Relaxed structures: amorphous La88Si12 oxynitride with 22% N

A learned potential made each cell by melting and quenching, and DFT then relaxed it at 0 K.

A cell of the glass, with its volume free (La37N13O46Si5), relaxed in r2SCAN+rVV10:
101
Lattice="12.0511 0 0 0 12.0511 0 0 0 12.0511" pbc="T T T"
La 6.972 2.201 0.251
O 9.205 1.073 0.581
O 11.191 5.02 0.729
La 2.747 4.313 0.761
N 7.828 4.211 0.96
O 3.547 9.004 1.13
La 4.729 11.088 1.102
O 0.489 11.189 1.073
N 0.474 2.733 1.224
O 0.192 8.241 1.298
O 9.428 10.111 1.451
O 4.117 5.99 1.682
La 10.25 7.04 1.69
O 6.353 0.769 2.031
Si 11.903 4.127 1.967
La 6.367 5.816 1.974
O 8.02 7.555 2.115
La 2.271 7.363 2.441
La 1.459 0.898 2.469
O 1.012 5.159 2.549
O 3.093 2.81 2.607
La 8.699 0.016 2.781
La 11.695 9.89 2.963
O 10.722 3.836 3.066
O 3.529 11.833 3.307
O 11.029 0.165 3.525
La 4.964 1.845 3.579
La 8.332 4.02 3.866
O 5.837 4.054 3.868
N 10.54 7.99 3.962
N 1.509 9.056 4.198
La 8.138 8.419 4.34
O 8.486 1.807 4.397
La 2.129 4.072 4.503
O 1.21 1.873 4.579
O 2.806 6.313 4.63
N 8.444 10.773 4.744
O 7.526 6.085 4.77
La 3.556 9.942 4.804
La 10.989 2.027 4.929
La 5.072 6.111 5.198
O 5.568 8.475 5.239
La 0.118 7.288 5.455
O 0.246 4.857 5.726
O 5.169 1.132 5.769
O 9.739 4.127 5.894
La 7.399 0.301 6.14
La 10.45 10.528 6.073
O 11.859 0.33 6.453
La 2.122 0.741 6.537
O 3.017 3.125 6.495
Si 11.06 4.582 6.82
O 8.502 8.333 6.909
O 3.059 10.548 6.99
La 8.245 5.87 7.076
N 5.764 5.086 7.155
O 11.757 8.894 7.191
La 5.199 2.837 7.364
O 10.65 6.07 7.407
La 6.279 8.852 7.53
O 7.617 2.241 7.62
O 9.282 11.787 7.581
N 11.635 3.362 7.821
O 4.328 7.28 7.943
O 6.257 11.162 8.046
La 1.954 8.523 8.211
La 1.852 4.156 8.386
La 11.087 1.251 8.486
Si 5.366 6.078 8.506
O 1.553 1.118 8.694
O 1.366 6.365 8.722
N 6.818 6.945 8.94
O 8.677 4.372 8.976
La 10.182 8.379 9.014
Si 7.938 2.927 9.062
O 3.834 2.657 9.427
La 4.298 11.241 9.616
La 7.833 11.747 9.625
O 8.941 1.947 9.936
N 6.483 3.019 9.941
N 4.687 5.247 9.885
O 3.271 9.24 9.993
O 0.313 8.7 10.087
Si 4.91 3.604 10.287
N 9.213 10.063 10.321
O 1.365 4.061 10.703
O 11.609 1.129 10.789
La 7.756 5.64 10.772
La 0.299 6.3 10.816
La 1.866 1.633 10.897
O 9.621 7.089 11.101
La 4.271 7.39 11.241
N 6.146 10.707 11.172
N 3.171 11.815 11.637
La 10.452 2.856 11.828
La 1.681 9.643 11.833
O 4.656 3.253 11.879
La 10.586 11.302 11.851
O 2.156 6.694 11.965
O 6.371 7.079 12.031
La 7.82 9.015 12.005

A cell of the glass, with its volume free (La37N13O46Si5), relaxed in r2SCAN+rVV10:
101
Lattice="11.9461 0 0 0 11.9461 0 0 0 11.9461" pbc="T T T"
O 8.888 5.16 0.336
O 7.159 1.7 0.381
O 2.168 8.771 0.473
O 7.835 10.742 0.64
O 0.967 11.717 0.666
O 11.181 3.228 0.753
La 9.292 8.767 0.794
La 2.836 6.466 0.908
O 4.921 10.582 1.125
O 3.791 1.805 1.264
La 8.644 3.065 1.329
O 6.706 7.823 1.346
La 11.067 5.673 1.694
La 1.345 2.207 1.767
O 1.466 4.823 1.771
O 6.659 4.338 1.868
La 6.381 0.279 2.191
La 0.916 9.793 2.19
O 10.435 9.905 2.506
O 9.357 7.172 2.688
La 4.515 3.772 2.822
O 0.367 7.405 2.833
La 4.794 8.92 2.845
O 8.4 1.44 3.054
N 3.749 6.376 3.052
La 7.323 6.158 3.28
N 0.391 1.045 3.602
La 10.238 0.075 3.696
N 2.821 9.88 3.722
O 11.442 4.332 3.96
La 1.602 5.813 4.046
N 5.712 10.771 3.96
O 5.456 1.909 4.052
O 2.633 3.234 4.214
La 10.431 8.395 4.4
O 6.316 7.787 4.611
La 3.868 0.07 4.742
O 0.321 9.823 4.737
N 8.811 4.791 4.873
O 5.706 4.869 4.985
La 7.598 2.291 5.148
Si 1.923 9.476 5.102
Si 10.471 4.902 5.199
La 0.609 2.531 5.308
O 11.097 6.427 5.458
La 4.283 6.935 5.588
La 7.029 9.866 5.645
N 9.902 1.285 5.888
N 2.09 8.014 5.945
N 9.539 10.391 5.894
O 2.244 10.732 6.206
La 4.245 3.493 6.402
O 2.635 5.2 6.415
N 7.364 0.226 6.494
O 11.081 4.133 6.549
La 7.484 5.63 6.679
La 11.881 11.306 6.711
Si 9.057 11.914 6.715
O 3.883 1.186 6.908
O 6.505 3.424 7.301
O 8.066 7.862 7.268
La 0.758 6.432 7.406
O 5.152 9.778 7.368
O 0.52 1.54 7.628
O 5.332 6.419 7.625
La 10.28 2.432 8.142
La 5.786 0.247 8.235
La 2.768 9.467 8.166
N 9.764 11.837 8.339
O 0.077 9.732 8.36
O 8.601 4.239 8.472
La 9.682 9.263 8.569
La 6.358 8.251 8.725
Si 7.168 3.434 8.832
La 2.484 1.555 8.935
O 3.802 3.439 8.863
O 10.963 7.228 8.895
N 2.13 7.25 9.15
La 3.902 5.674 9.43
N 7.191 1.901 9.467
O 6.992 10.531 9.626
N 2.116 11.149 9.751
O 6.442 4.526 9.853
O 11.281 4.046 10.042
La 9.671 5.849 10.145
O 4.42 0.818 10.288
La 11.856 11.659 10.371
O 8.072 7.693 10.516
La 0.58 8.323 10.533
O 5.119 7.477 10.605
La 8.389 0.24 10.658
O 10.357 1.709 10.738
O 10.418 9.913 10.889
O 1.007 2.143 10.991
Si 11.488 2.862 11.126
La 5.255 2.67 11.217
La 6.189 9.451 11.616
O 4.323 4.913 11.849
La 6.566 5.952 11.844
O 11.045 7.101 11.856
La 3.13 11.515 11.872

A cell of the glass, with its volume free (La37N13O46Si5), relaxed in r2SCAN+rVV10:
101
Lattice="11.9995 0 0 0 11.9995 0 0 0 11.9995" pbc="T T T"
La 8.604 1.424 0.253
O 11.953 3.679 0.44
O 10.059 7.818 0.405
N 7.191 9.081 0.365
O 3.029 0.793 0.497
Si 6.758 10.745 0.467
La 10.336 5.338 0.69
O 5.065 10.743 0.711
La 6.192 4.351 0.867
La 0.368 8.274 0.881
O 0.556 10.968 0.87
La 0.188 1.506 1.135
La 4.567 8.248 1.215
O 8.519 3.789 1.272
La 2.213 5.041 1.382
O 4.436 5.956 1.489
N 7.387 11.729 1.741
La 5.149 1.034 1.833
N 0.185 6.16 2.224
La 8.487 8.144 2.173
N 2.48 8.722 2.235
O 10.104 1.407 2.308
La 2.213 10.998 2.675
O 4.866 3.229 2.778
O 6.298 7.746 2.974
O 10.977 8.328 3.007
O 1.346 1.521 3.134
O 9.572 6.04 3.124
Si 11.121 6.664 3.436
La 8.902 3.533 3.613
La 8.72 11.94 3.716
La 5.066 5.783 3.836
O 2.699 5.239 3.87
N 4.353 11.951 3.882
O 8.599 9.529 3.998
La 1.922 7.61 4.261
La 3.173 2.903 4.397
La 5.915 9.56 4.356
O 7.241 5.047 4.567
O 1.154 10.134 4.647
O 4.208 7.679 4.909
La 0.028 1.365 5.024
N 7.652 1.862 5.047
O 10.676 3.137 4.963
N 11.404 6.67 5.108
La 10.838 9.416 5.053
O 10.499 11.715 5.318
Si 4.199 0.03 5.555
La 8.569 6.822 5.603
O 7.136 11.201 5.555
O 4.488 4.293 5.841
O 2.753 0.701 6.05
Si 7.014 0.724 6.113
O 1.42 3.228 6.106
O 6.815 8.337 6.24
O 4.2 10.528 6.236
O 5.356 0.981 6.383
La 6.649 3.727 6.395
La 11.254 4.636 6.624
O 2.134 8.172 6.915
O 9.772 8.616 6.946
La 1.808 10.429 6.904
La 2.576 5.446 6.951
N 8.907 5.21 7.216
La 4.61 8.255 7.192
O 7.722 0.642 7.62
La 7.88 9.907 7.669
O 0.318 0.024 8.082
La 1.919 1.873 8.077
O 11.58 2.895 8.407
O 0.622 5.999 8.396
La 10.161 1.14 8.6
N 4 6.466 8.605
O 6.293 3.495 8.668
O 2.563 3.916 8.678
O 5.787 9.594 8.749
La 10.602 7.439 8.904
O 2.499 10.215 9.217
La 8.366 4.565 9.528
N 8.614 8.588 9.543
La 6.424 1.371 9.631
La 2.22 7.741 9.674
La 4.532 4.547 9.866
O 3.9 1.317 9.989
O 8.651 2.275 9.989
La 0.656 4.32 10.192
O 10.438 5.422 10.332
O 11.877 8.991 10.279
La 4.482 10.728 10.342
La 6.513 7.796 10.358
La 0.672 11.209 10.467
O 1.376 1.664 10.636
O 10.462 0.093 10.683
N 6.636 5.52 10.897
O 4.103 8.545 10.972
N 7.161 11.516 10.961
La 9.363 9.844 11.213
Si 2.936 1.901 11.263
O 1.477 6.433 11.499
N 3.158 3.521 11.673
O 6.341 2.229 11.984

A cell of the glass, with its volume free (La37N13O46Si5), relaxed in r2SCAN+rVV10:
101
Lattice="11.9922 0 0 0 11.9922 0 0 0 11.9922" pbc="T T T"
O 6.073 9.822 0.084
O 4.04 1.411 0.212
N 11.097 10.756 0.217
O 6.514 2.802 0.326
O 10.882 5.27 0.334
La 6.108 0.312 0.42
O 2.475 4.667 0.45
O 2.66 7.833 0.613
O 2.405 10.648 0.6
O 0.951 1.61 0.835
La 7.02 7.477 0.805
La 10.673 0.803 1.26
O 8.3 11.921 1.353
N 9.47 3.193 1.539
La 1.007 6.382 1.548
Si 9.923 4.829 1.595
La 4.069 9.332 1.604
O 8.602 5.824 1.689
O 8.478 9.018 1.882
La 2.863 2.142 2.245
La 6.781 4.081 2.264
La 0.872 10.831 2.448
O 5.378 11.46 2.454
O 5.676 6.328 2.629
O 11.976 8.421 2.744
O 10.841 5.204 2.948
O 4.806 3.241 3.25
O 2.552 9.527 3.342
La 7.502 10.787 3.276
La 9.803 7.794 3.436
O 2.433 0.373 3.594
O 1.91 6.17 3.627
O 5.739 8.812 3.645
N 11.39 0.557 3.725
La 9.841 2.603 3.882
Si 6.035 7.232 3.971
O 1.841 3.305 4.096
O 7.741 3.638 4.267
O 7.614 7.008 4.347
O 8.466 0.807 4.494
La 3.651 4.795 4.513
La 4.003 10.937 4.681
La 1.33 8.174 4.849
O 9.001 9.589 5.007
La 0.185 4.999 5.073
O 5.16 6.627 5.213
La 1.237 1.373 5.434
O 11.002 7.084 5.435
La 6.715 1.876 5.518
La 10.227 11.541 5.659
O 10.069 3.951 5.844
N 5.946 11.653 5.765
La 8.307 5.422 5.973
O 3.151 9.116 6.146
O 0.122 9.805 6.321
O 2.11 5.995 6.36
O 2.875 0.089 6.556
O 0.609 3.3 6.646
O 4.086 3.298 6.806
La 7.04 9.831 6.757
N 6.669 4.207 7.226
La 4.008 7.252 7.234
O 11.383 0.832 7.296
La 10.28 8.583 7.299
La 1.989 10.312 7.819
N 7.85 1.547 7.851
Si 5.095 3.982 7.947
O 8.916 6.778 7.881
N 9.013 10.856 7.854
La 4.788 0.71 7.968
La 10.593 2.985 8.006
La 2.024 4.209 8.136
O 6.016 8.13 8.169
Si 7.318 3.082 8.466
N 6.381 11.119 8.718
Si 7.897 11.949 8.738
N 4.329 5.268 8.783
N 5.693 2.809 9.133
O 11.853 4.577 9.212
O 3.011 8.379 9.21
La 7.017 6.285 9.322
N 8.486 3.967 9.37
O 3.655 11.349 9.415
La 10.773 11.762 9.412
O 10.968 8.68 9.553
O 0.895 10.955 9.731
La 5.13 9.541 9.922
N 2.393 2.773 10.043
La 10.533 6.405 10.151
N 8.427 0.162 10.389
O 10.896 1.934 10.457
La 3.136 6.532 10.772
La 2.226 0.483 10.992
O 0.689 6.824 11.047
O 8.391 7.394 10.955
La 4.397 3.43 11.098
O 5.441 6.991 11.123
La 8.624 2.479 11.188
La 0.766 9.19 11.218
La 0.548 3.523 11.34
La 8.935 10.055 11.732

A cell of the glass, with its volume free (La37N13O46Si5), relaxed in r2SCAN+rVV10:
101
Lattice="12.0941 0 0 0 12.0941 0 0 0 12.0941" pbc="T T T"
O 8.669 4.37 0.283
N 9.325 10.294 0.401
La 10.798 0.737 0.565
La 11.674 9.296 0.554
Si 8.692 8.692 0.677
O 3.779 10.098 0.829
La 2.557 0.025 0.886
N 5.644 4.08 1.079
O 3.496 7.046 1.063
O 9.952 7.669 1.122
N 5.313 0.789 1.153
La 5.939 10.709 1.374
La 7.323 2.352 1.522
N 2.68 2.52 1.456
O 0.318 5.657 1.706
O 11.056 2.665 1.825
O 7.731 8.901 2.041
La 9.856 5.125 2.138
La 4.026 5.125 2.234
O 0.93 9.196 2.371
O 11.029 11.718 2.625
La 0.947 3.512 2.703
La 3.165 8.815 2.817
O 8.704 3.393 3.159
O 2.848 11.554 3.162
La 3.997 1.659 3.345
La 9.293 10.496 3.347
O 8.255 0.586 3.414
O 5.289 9.576 3.51
La 0.023 7.184 3.636
O 8.365 6.107 3.695
La 6.869 7.79 3.941
O 6.241 2.134 4.024
O 5.406 5.882 4.046
O 0.665 1.517 4.146
La 10.38 1.802 4.106
La 0.671 11.038 4.129
O 2.948 3.709 4.24
O 10.789 9.049 4.19
O 11.429 5.015 4.322
O 2.41 6.902 4.301
Si 7.322 1.078 4.716
La 7.277 4.298 4.674
N 2.283 9.455 5.196
O 6.651 11.816 5.301
La 4.213 10.89 5.435
O 10.498 11.546 5.51
O 3.481 0.939 5.622
La 3.765 5.326 5.744
Si 2.076 7.843 5.739
N 8.211 2.011 5.82
O 7.941 8.534 5.92
La 1.688 2.219 6.118
N 0.396 7.469 6.117
N 10.944 2.665 6.456
O 8.842 4.491 6.613
La 10.616 8.958 6.561
La 11.373 5.273 6.66
Si 9.3 2.902 6.788
O 5.776 4.792 7.046
N 3.02 7.19 7.03
La 7.333 10.399 7.193
O 5.12 10.618 7.55
La 10.713 0.411 7.596
O 2.264 4.063 7.588
La 7.813 6.53 7.593
N 10.097 6.968 7.842
O 0.988 1.029 7.986
O 11.939 10.181 8.163
O 8.99 2.432 8.359
La 6.645 2.992 8.409
O 8.945 11.318 8.537
La 1.312 8.248 8.594
O 7.566 8.569 8.887
La 3.844 5.464 8.986
La 1.07 2.964 9.53
La 4.532 11.518 9.531
O 6.238 0.982 9.555
O 8.179 5.108 9.56
O 2.624 9.921 9.771
La 0.941 11.579 9.754
O 5.472 4.04 10.047
O 2.574 6.966 10.086
N 11.578 4.776 10.206
La 10.056 6.853 10.158
O 5.646 7.279 10.163
O 11.396 1.451 10.348
Si 6.811 8.51 10.351
La 9.712 3.326 10.506
O 2.805 0.851 10.584
La 8.044 11.648 10.595
O 2.637 4.209 10.657
O 12.091 7.884 10.807
N 6.066 9.996 10.824
La 3.859 8.474 11.269
La 6.796 5.471 11.516
N 7.905 7.851 11.506
La 1.143 5.843 11.621
La 4.288 2.621 11.676
O 8.674 1.4 11.839
O 0.498 11.366 12.055

A cell of the glass, with its volume free (La37N13O46Si5), relaxed in r2SCAN+rVV10:
101
Lattice="11.9515 0 0 0 11.9515 0 0 0 11.9515" pbc="T T T"
La 3.773 11.548 0.049
O 6.853 8.614 0.079
N 11.345 0.491 0.168
Si 1.409 6.456 0.183
O 0.609 4.961 0.268
La 0.012 10.105 0.435
La 4.814 3.32 0.534
La 3.964 8.067 0.548
O 4.947 5.987 0.649
La 7.268 6.064 0.568
Si 8.202 9.131 0.936
La 7.249 0.592 1.016
O 2.242 9.853 1.081
O 3.027 1.481 1.194
O 8.829 4.409 1.596
La 10.727 6.644 1.598
Si 10.951 1.03 1.731
N 2.008 6.755 1.757
O 8.682 7.81 1.847
O 9.382 1.544 1.901
N 7.97 10.427 1.994
O 5.193 11.713 1.979
O 11.942 2.311 2.141
O 6.786 2.567 2.241
O 11.545 8.77 2.398
O 3.714 3.815 2.62
Si 7.706 3.865 2.668
La 1.405 4.399 2.82
O 6.7 5.135 2.862
O 11.06 11.868 2.99
N 4.286 8.355 3.057
La 4.45 5.944 3.242
La 1.953 8.736 3.19
La 3.86 1.334 3.355
O 11.397 5.542 3.449
La 5.942 9.962 3.423
La 9.763 9.589 3.72
O 8.354 3.513 4.137
La 8.945 1.147 4.285
O 2.524 11.464 4.314
O 1.918 2.581 4.476
O 2.246 5.739 4.735
La 0.575 0.804 4.784
O 7.636 9.23 4.983
O 5.498 11.815 4.995
La 10.311 4.598 5.114
O 10.596 2.246 5.345
O 4.813 2.389 5.433
O 5.049 5.543 5.533
O 9.644 11.225 5.506
N 10.585 8.15 5.656
La 6.632 3.992 5.956
Si 5.561 1.087 6.132
La 2.916 3.954 6.133
O 7.207 1.46 6.193
La 0.714 6.898 6.311
La 8.476 7.626 6.445
La 3.314 10.812 6.456
O 8.545 5.189 6.676
O 11.832 4.661 6.933
La 4.389 7.341 6.854
N 2.33 8.648 6.917
La 7.425 10.872 6.876
O 1.071 11.676 6.916
La 11.042 10.066 7.145
O 5.536 9.409 7.239
N 4.98 0.519 7.582
La 10.496 2.702 7.837
O 1.918 2.686 7.896
O 2.962 5.663 7.901
O 5.769 3.686 8.125
N 8.971 9.069 8.237
O 10.247 0.33 8.265
O 0.201 7.07 8.649
O 5.926 6.97 8.806
La 0.563 0.458 9.131
La 3.712 2.039 9.052
O 8.737 3.182 9.118
La 7.678 5.228 9.156
O 7.296 11.284 9.234
La 1.081 4.752 9.282
La 6.843 1.762 9.399
La 1.892 8.597 9.406
La 6.201 9.208 9.569
N 11.853 10.045 9.78
N 11.591 2.86 9.911
La 10.364 7.822 9.932
La 4.382 5.471 10.014
La 9.46 11.275 10.18
O 2.393 0.628 10.433
O 4.088 9.481 10.487
N 3.129 3.613 10.71
O 9.212 5.955 10.913
N 2.489 6.752 10.859
N 6.587 4.305 10.967
O 8.432 1.248 11.075
O 5.442 1.206 11.239
La 9.677 3.172 11.42
O 0.095 7.507 11.765
O 9.428 9.345 11.769
La 1.259 2.377 11.93
